Relaxed structures: Bi2AsSe2

Hydrostatic pressure was applied to Bi2AsSe2. The atoms and the lattice relaxed at each pressure.

Bi2AsSe2 (C2/m), relaxed in SCAN+rVV10 (VASP):
{"group": "C2/m", "cell": {"a": 11.161, "b": 4.146, "c": 13.057, "beta": 113.15}, "sites": [["As", "4i", 0.1119, 0, 0.0074], ["Bi", "4i", 0.0864, 0, 0.3972], ["Bi", "4i", 0.2166, 0.5, 0.161], ["Se", "4i", 0.012, 0.5, 0.2288], ["Se", "4i", 0.1651, 0.5, 0.584]]}

Bi2AsSe2 (C2/m), at 2 GPa, relaxed in r2SCAN+D3(BJ) (VASP):
{"group": "C2/m", "cell": {"a": 10.935, "b": 4.105, "c": 12.767, "beta": 112.88}, "sites": [["As", "4i", 0.1135, 0, 0.0067], ["Bi", "4i", 0.0819, 0, 0.3963], ["Bi", "4i", 0.225, 0.5, 0.1612], ["Se", "4i", 0.0127, 0.5, 0.2269], ["Se", "4i", 0.1671, 0.5, 0.587]]}

Bi2AsSe2 (C2/m), at 2 GPa, relaxed in rev-vdW-DF2 (Quantum ESPRESSO):
{"group": "C2/m", "cell": {"a": 11.001, "b": 4.134, "c": 12.689, "beta": 113.34}, "sites": [["As", "4i", 0.1141, 0, 0.0049], ["Bi", "4i", 0.0804, 0, 0.3965], ["Bi", "4i", 0.2258, 0.5, 0.1637], ["Se", "4i", 0.0079, 0.5, 0.2237], ["Se", "4i", 0.1677, 0.5, 0.59]]}

Bi2AsSe2 (C2/m), at 2 GPa, relaxed in SCAN+rVV10 (VASP):
{"group": "C2/m", "cell": {"a": 10.992, "b": 4.115, "c": 12.725, "beta": 113.35}, "sites": [["As", "4i", 0.1124, 0, 0.0054], ["Bi", "4i", 0.0828, 0, 0.3963], ["Bi", "4i", 0.2226, 0.5, 0.1618], ["Se", "4i", 0.0101, 0.5, 0.225], ["Se", "4i", 0.167, 0.5, 0.5881]]}

Bi2AsSe2 (C2/m), at 4 GPa, relaxed in r2SCAN+D3(BJ) (VASP):
{"group": "C2/m", "cell": {"a": 10.819, "b": 4.076, "c": 12.536, "beta": 113.09}, "sites": [["As", "4i", 0.1139, 0, 0.0058], ["Bi", "4i", 0.0792, 0, 0.3961], ["Bi", "4i", 0.2283, 0.5, 0.1625], ["Se", "4i", 0.0105, 0.5, 0.2244], ["Se", "4i", 0.1688, 0.5, 0.59]]}

Bi2AsSe2 (C2/m), at 4 GPa, relaxed in rev-vdW-DF2 (Quantum ESPRESSO):
{"group": "C2/m", "cell": {"a": 10.882, "b": 4.099, "c": 12.491, "beta": 113.6}, "sites": [["As", "4i", 0.1145, 0, 0.004], ["Bi", "4i", 0.0777, 0, 0.3962], ["Bi", "4i", 0.2286, 0.5, 0.1653], ["Se", "4i", 0.0055, 0.5, 0.221], ["Se", "4i", 0.1691, 0.5, 0.5924]]}

Bi2AsSe2 (C2/m), at 4 GPa, relaxed in SCAN+rVV10 (VASP):
{"group": "C2/m", "cell": {"a": 10.861, "b": 4.085, "c": 12.513, "beta": 113.55}, "sites": [["As", "4i", 0.1129, 0, 0.0044], ["Bi", "4i", 0.08, 0, 0.396], ["Bi", "4i", 0.2256, 0.5, 0.163], ["Se", "4i", 0.0078, 0.5, 0.2224], ["Se", "4i", 0.1682, 0.5, 0.5904]]}

Bi2AsSe2 (C2/m), at 6 GPa, relaxed in r2SCAN+D3(BJ) (VASP):
{"group": "C2/m", "cell": {"a": 10.728, "b": 4.049, "c": 12.352, "beta": 113.29}, "sites": [["As", "4i", 0.114, 0, 0.005], ["Bi", "4i", 0.0772, 0, 0.396], ["Bi", "4i", 0.2305, 0.5, 0.1635], ["Se", "4i", 0.0088, 0.5, 0.2224], ["Se", "4i", 0.1701, 0.5, 0.5921]]}

Bi2AsSe2 (C2/m), at 6 GPa, relaxed in rev-vdW-DF2 (Quantum ESPRESSO):
{"group": "C2/m", "cell": {"a": 10.786, "b": 4.07, "c": 12.328, "beta": 113.85}, "sites": [["As", "4i", 0.1147, 0, 0.0034], ["Bi", "4i", 0.0757, 0, 0.3961], ["Bi", "4i", 0.2305, 0.5, 0.1665], ["Se", "4i", 0.0038, 0.5, 0.219], ["Se", "4i", 0.1701, 0.5, 0.594]]}

Bi2AsSe2 (C2/m), at 6 GPa, relaxed in SCAN+rVV10 (VASP):
{"group": "C2/m", "cell": {"a": 10.761, "b": 4.059, "c": 12.339, "beta": 113.78}, "sites": [["As", "4i", 0.1132, 0, 0.0036], ["Bi", "4i", 0.0776, 0, 0.3955], ["Bi", "4i", 0.2277, 0.5, 0.1642], ["Se", "4i", 0.0057, 0.5, 0.22], ["Se", "4i", 0.1694, 0.5, 0.5923]]}

Bi2AsSe2 (C2/m), at 8 GPa, relaxed in r2SCAN+D3(BJ) (VASP):
{"group": "C2/m", "cell": {"a": 10.646, "b": 4.025, "c": 12.212, "beta": 113.45}, "sites": [["As", "4i", 0.1142, 0, 0.0045], ["Bi", "4i", 0.0756, 0, 0.3959], ["Bi", "4i", 0.2324, 0.5, 0.1645], ["Se", "4i", 0.0075, 0.5, 0.2208], ["Se", "4i", 0.1708, 0.5, 0.5935]]}

Bi2AsSe2 (C2/m), at 8 GPa, relaxed in rev-vdW-DF2 (Quantum ESPRESSO):
{"group": "C2/m", "cell": {"a": 10.729, "b": 4.037, "c": 12.182, "beta": 114.11}, "sites": [["As", "4i", 0.1145, 0, 0.0022], ["Bi", "4i", 0.0743, 0, 0.3959], ["Bi", "4i", 0.2317, 0.5, 0.1675], ["Se", "4i", 0.0018, 0.5, 0.2166], ["Se", "4i", 0.1713, 0.5, 0.5957]]}

Bi2AsSe2 (C2/m), at 8 GPa, relaxed in SCAN+rVV10 (VASP):
{"group": "C2/m", "cell": {"a": 10.69, "b": 4.029, "c": 12.202, "beta": 114.07}, "sites": [["As", "4i", 0.1131, 0, 0.0027], ["Bi", "4i", 0.0753, 0, 0.3957], ["Bi", "4i", 0.229, 0.5, 0.1654], ["Se", "4i", 0.0039, 0.5, 0.2181], ["Se", "4i", 0.1711, 0.5, 0.5939]]}
